Relaxed surfaces of TiGa16GeNi4Cu2Fe14Co26 (Pm)

Miller indices refer to the conventional cell with roughly a = 5.7 Å, b = 8.1 Å, c = 16.2 Å, beta = 90.0°. A slab's termination, or an adsorbate's site, needn't be the most stable one. Unless it was free, the lattice is the bulk crystal's, which may come from another functional.

A (001) slab (26 Co, 2 Cu, 14 Fe, 16 Ga, 1 Ge, 4 Ni and 1 Ti atoms, net moment 74.5 μB), relaxed in r2SCAN with the first 32 atoms held:
64
Lattice="5.7576 0 0 0 8.0516 0 0 0 28.8508" pbc="T T F"
Fe -0.001 0 11.447
Co 1.445 2.014 11.421
Co 4.312 2.014 11.416
Ga 2.88 4.026 11.416
Fe 5.756 4.026 11.421
Co 1.445 6.037 11.421
Co 4.312 6.037 11.416
Ga 2.88 0 11.465
Co 1.43 0 13.431
Co 4.327 0 13.43
Fe 2.879 2.016 13.434
Ga 5.756 2.015 13.427
Co 1.435 4.026 13.415
Co 4.321 4.026 13.416
Fe 2.879 6.036 13.434
Ga 5.756 6.036 13.427
Ga 2.878 0 15.421
Fe 5.757 0 15.429
Co 1.44 2.013 15.421
Co 4.316 2.013 15.421
Fe 0 4.026 15.417
Ga 2.877 4.026 15.412
Co 1.44 6.039 15.421
Co 4.316 6.038 15.421
Fe 2.878 2.01 17.392
Ga 5.757 2.01 17.401
Fe 2.878 6.041 17.392
Ga 5.757 6.042 17.401
Co 1.462 0 17.466
Co 4.295 0 17.468
Co 1.465 4.026 17.464
Co 4.293 4.026 17.461
Ge 0.097 4.026 7.196
Ga 2.879 0 7.299
Ti 0.077 0 7.35
Cu 4.316 2.092 7.413
Ga 2.824 4.026 7.437
Cu 4.316 5.96 7.413
Ni 1.407 2.034 7.518
Ni 1.407 6.018 7.518
Co 4.319 0 9.349
Co 1.445 0 9.37
Co 1.415 4.026 9.429
Co 4.323 4.026 9.4
Fe 2.878 2.022 9.473
Ga 5.754 2.001 9.478
Fe 2.878 6.03 9.473
Ga 5.754 6.05 9.478
Fe 0 0 19.44
Co 1.464 2.02 19.397
Co 4.293 2.021 19.396
Fe 2.879 4.026 19.399
Fe 5.757 4.026 19.363
Co 1.464 6.031 19.397
Co 4.293 6.031 19.396
Fe 2.878 0 19.461
Ni 1.428 4.026 21.327
Ni 4.329 4.026 21.328
Co 1.438 0 21.403
Co 4.319 0 21.402
Ga 0 2.021 21.439
Ga 0 6.03 21.439
Ga 2.878 2.027 21.462
Ga 2.878 6.025 21.462
